Relaxed surfaces of Re3Ir (P63/mmc)

Miller indices refer to the conventional cell with roughly a = 5.5 Å, c = 4.4 Å. A slab's termination, or an adsorbate's site, needn't be the most stable one. Unless it was free, the lattice is the bulk crystal's, which may come from another functional.

A (0001) slab (4 Ir and 12 Re atoms), relaxed in r2SCAN:
16
Lattice="5.5327 0 0 -2.7664 4.7915 0 0 0 21.085" pbc="T T F"
Re 1.364 0.787 7.35
Re 4.169 0.787 7.35
Ir 0 3.194 7.288
Re 2.766 3.217 7.35
Re 0 1.535 9.392
Re -1.437 4.024 9.392
Re 1.437 4.024 9.392
Ir 2.766 1.597 9.462
Ir 0 3.194 11.623
Re 1.329 0.767 11.693
Re 4.204 0.767 11.693
Re 2.766 3.257 11.693
Re 0 1.575 13.735
Re -1.402 4.004 13.735
Re 1.402 4.004 13.735
Ir 2.766 1.597 13.797

A (0001) slab with H2O added as an adsorbate (2 H, 12 Ir, 1 O and 36 Re atoms), relaxed in r2SCAN with the first 24 atoms held:
51
Lattice="0 9.5829 0 -8.2991 4.7915 0 0 0 21.085" pbc="T T F"
Ir -5.533 3.194 6.038
Ir 0 3.194 6.038
Ir -2.766 7.986 6.038
Re -1.364 0.787 6.1
Re -2.766 3.217 6.1
Re -6.935 5.579 6.1
Re -4.13 5.579 6.1
Re -1.402 5.579 6.1
Re -5.533 8.008 6.1
Re 0 8.008 6.1
Re -6.897 10.37 6.1
Re -4.169 10.37 6.1
Re 0 1.535 8.142
Re -6.97 4.024 8.142
Re -4.095 4.024 8.142
Re -1.437 4.024 8.142
Re -2.766 6.326 8.142
Re -6.862 8.816 8.142
Re -4.204 8.816 8.142
Re -1.329 8.816 8.142
Re -5.533 11.117 8.142
Ir -2.766 1.597 8.212
Ir -5.533 6.389 8.212
Ir 0 6.389 8.212
Re -1.329 0.769 10.433
Ir -0.008 3.199 10.371
Re -2.759 3.26 10.443
Re -6.97 5.559 10.432
Re -4.096 5.559 10.428
Re -1.436 5.551 10.443
Re -5.533 8.048 10.432
Ir -2.766 7.987 10.365
Re -6.863 10.349 10.433
Re -4.206 10.348 10.431
Re -8.298 12.843 10.431
Ir -5.534 12.777 10.365
Re -6.945 4.011 12.489
Re -4.155 3.992 12.468
Re -1.386 3.994 12.523
Re -8.289 6.342 12.483
Ir -5.527 6.385 12.54
Re -2.769 6.394 12.468
Re -6.871 8.799 12.483
Re -4.18 8.8 12.489
Re -1.356 8.804 12.485
Re -5.537 11.147 12.485
Ir -8.291 11.197 12.532
Ir -2.777 11.165 12.532
O -1.48 4.051 14.813
H -1.405 3.126 15.09
H -0.66 4.488 15.084

A (0001) slab with H2O added as an adsorbate (2 H, 12 Ir, 1 O and 36 Re atoms), relaxed in r2SCAN with the first 24 atoms held:
51
Lattice="0 9.5829 0 -8.2991 4.7915 0 0 0 21.085" pbc="T T F"
Ir -5.533 3.194 6.038
Ir 0 3.194 6.038
Ir -2.766 7.986 6.038
Re -1.364 0.787 6.1
Re -2.766 3.217 6.1
Re -6.935 5.579 6.1
Re -4.13 5.579 6.1
Re -1.402 5.579 6.1
Re -5.533 8.008 6.1
Re 0 8.008 6.1
Re -6.897 10.37 6.1
Re -4.169 10.37 6.1
Re 0 1.535 8.142
Re -6.97 4.024 8.142
Re -4.095 4.024 8.142
Re -1.437 4.024 8.142
Re -2.766 6.326 8.142
Re -6.862 8.816 8.142
Re -4.204 8.816 8.142
Re -1.329 8.816 8.142
Re -5.533 11.117 8.142
Ir -2.766 1.597 8.212
Ir -5.533 6.389 8.212
Ir 0 6.389 8.212
Re -1.326 0.767 10.434
Ir -0.001 3.196 10.356
Re -2.768 3.259 10.434
Re -6.963 5.563 10.437
Re -4.102 5.563 10.437
Re -1.441 5.558 10.434
Re -5.533 8.042 10.436
Ir -2.765 7.987 10.356
Re -6.861 10.348 10.434
Re -4.204 10.348 10.434
Re -8.297 12.842 10.434
Ir -5.533 12.775 10.355
Ir -2.768 1.597 12.542
Re -0.024 1.559 12.48
Re -4.106 3.991 12.481
Re -1.411 4.006 12.485
Re -2.743 6.35 12.48
Re -6.902 8.815 12.476
Re -4.163 8.815 12.476
Re -1.356 8.798 12.485
Ir -8.298 11.18 12.542
Re -5.533 11.163 12.481
Re -6.959 13.574 12.481
Ir -5.533 6.394 12.557
O -5.533 6.352 14.93
H -6.303 5.786 15.092
H -4.763 5.786 15.092

A (0001) slab with NH3 added as an adsorbate (3 H, 12 Ir, 1 N and 36 Re atoms), relaxed in r2SCAN with the first 24 atoms held:
52
Lattice="0 9.5829 0 -8.2991 4.7915 0 0 0 21.085" pbc="T T F"
Ir -5.533 3.194 6.038
Ir 0 3.194 6.038
Ir -2.766 7.986 6.038
Re -1.364 0.787 6.1
Re -2.766 3.217 6.1
Re -6.935 5.579 6.1
Re -4.13 5.579 6.1
Re -1.402 5.579 6.1
Re -5.533 8.008 6.1
Re 0 8.008 6.1
Re -6.897 10.37 6.1
Re -4.169 10.37 6.1
Re 0 1.535 8.142
Re -6.97 4.024 8.142
Re -4.095 4.024 8.142
Re -1.437 4.024 8.142
Re -2.766 6.326 8.142
Re -6.862 8.816 8.142
Re -4.204 8.816 8.142
Re -1.329 8.816 8.142
Re -5.533 11.117 8.142
Ir -2.766 1.597 8.212
Ir -5.533 6.389 8.212
Ir 0 6.389 8.212
Re -1.321 0.775 10.446
Ir -5.531 3.193 10.362
Ir 0 3.184 10.367
Re -2.764 3.256 10.432
Re -6.979 5.566 10.446
Re -4.092 5.559 10.43
Re -1.437 5.56 10.433
Re -5.535 8.048 10.432
Ir -2.768 7.984 10.362
Re 0 8.048 10.426
Re -6.862 10.351 10.433
Re -4.207 10.35 10.43
Re -0.001 1.6 12.549
Re -4.121 4.006 12.484
Re -1.42 4.028 12.482
Ir -5.509 6.385 12.527
Re -2.764 6.355 12.491
Ir 0 6.401 12.544
Re -6.88 8.819 12.481
Re -4.178 8.798 12.484
Re -1.387 8.778 12.464
Re -5.536 11.147 12.491
Ir -2.79 11.176 12.527
Re -6.912 13.569 12.464
N -8.298 6.323 14.801
H -0.833 1.99 15.155
H -8.279 5.376 15.163
H -7.481 6.813 15.153

A (0001) slab with NH3 added as an adsorbate (3 H, 12 Ir, 1 N and 36 Re atoms), relaxed in r2SCAN with the first 24 atoms held:
52
Lattice="0 9.5829 0 -8.2991 4.7915 0 0 0 21.085" pbc="T T F"
Ir -5.533 3.194 6.038
Ir 0 3.194 6.038
Ir -2.766 7.986 6.038
Re -1.364 0.787 6.1
Re -2.766 3.217 6.1
Re -6.935 5.579 6.1
Re -4.13 5.579 6.1
Re -1.402 5.579 6.1
Re -5.533 8.008 6.1
Re 0 8.008 6.1
Re -6.897 10.37 6.1
Re -4.169 10.37 6.1
Re 0 1.535 8.142
Re -6.97 4.024 8.142
Re -4.095 4.024 8.142
Re -1.437 4.024 8.142
Re -2.766 6.326 8.142
Re -6.862 8.816 8.142
Re -4.204 8.816 8.142
Re -1.329 8.816 8.142
Re -5.533 11.117 8.142
Ir -2.766 1.597 8.212
Ir -5.533 6.389 8.212
Ir 0 6.389 8.212
Re -1.326 0.768 10.432
Ir -0.002 3.196 10.353
Re -2.768 3.259 10.432
Re -6.958 5.565 10.435
Re -4.107 5.565 10.435
Re -1.44 5.56 10.432
Re -5.533 8.035 10.435
Ir -2.764 7.987 10.353
Re -6.861 10.348 10.432
Re -4.204 10.348 10.432
Re -8.297 12.842 10.432
Ir -5.533 12.774 10.353
Ir -2.766 1.597 12.544
Re -0.028 1.561 12.475
Re -4.104 3.987 12.475
Re -1.407 4.007 12.483
Re -2.739 6.352 12.475
Ir 0 6.389 12.544
Re -6.898 8.827 12.475
Re -4.167 8.827 12.475
Re -1.359 8.798 12.483
Re -5.533 11.153 12.483
Re -6.961 13.57 12.475
Ir -5.533 6.389 12.594
N -5.533 6.389 14.822
H -5.533 5.437 15.177
H -6.357 6.864 15.177
H -4.709 6.864 15.177
